Computed properties of FrKAgAuTe2 (P3m1)

FrKAgAuTe2 was derived from FrKAg2Te2 (P-3m1; itself a constructed crystal) by making a 1 + 1 superlattice of Ag and Au (0001) planes (on the ordered crystal's own axes).

Method
We optimised the atoms and lattice with plane-wave r2SCAN in VASP, keeping the symmetry. For comparison we relaxed it with the hybrid HSE06 (VASP) and PBEsol (VASP).

Computing times, on virtual CPUs of a shared Intel Xeon server
Method | k-points | One run
r2SCAN (VASP) | 6×6×3 | 2.8 min on 1 CPU
PBEsol (VASP) | 6×6×3 | 58 s on 1 CPU
MS-B86bl (VASP) | 6×6×3 | 2.6 min on 1 CPU
HSEsol (VASP) | 3×3×2 | 56 s on 16 CPUs
HSE06 (VASP) | 3×3×2 | 90 s on 6 CPUs
One run is the wall time to compute the 6-atom cell from scratch, at fixed geometry with those k-points, plus any analysis of its bands, orbitals and charges, which differs between methods. Semilocal runs correct the energies, forces and stresses of HSEsol (VASP) and HSE06 (VASP) for a coarse k-mesh, and a single run's time leaves them out.

Spin-orbit coupling is left out of the properties listed below, though the crystal holds Te. The HSE06 k-mesh is coarse, which can put its gap about 0.1 eV off.

Properties
Band gap (eV): r2SCAN gives 0.00, HSE06 gives 0.25, PBEsol gives 0.00
Formation energy (eV/atom): r2SCAN gives −0.756, HSE06 gives −0.735, PBEsol gives −0.602
Volume per atom (Å³): r2SCAN gives 35.00, HSE06 gives 35.18, PBEsol gives 33.73
Bulk modulus (GPa): r2SCAN gives 28, PBEsol gives 29
Shear modulus (GPa): r2SCAN gives 15, PBEsol gives 15
Debye temperature from elasticity (K): r2SCAN gives 152, PBEsol gives 152

It has no band gap in r2SCAN.

Stability
At 0 K, PBEsol finds no imaginary vibration at the zone centre, though the machine-learned potential PET-MAD-S 1.6 finds a vibration that is very soft or unstable.

Structure
The crystal is trigonal, P3m1 (No. 156), with a = 4.775 Å, c = 10.634 Å. Its sites are K 1a (0, 0, 0.4998); Au 1c (2/3, 1/3, 0.2750); Ag 1b (1/3, 2/3, 0.7242); Te 1c (2/3, 1/3, 0.7268), 1b (1/3, 2/3, 0.2739); Fr 1a (0, 0, 0.0004).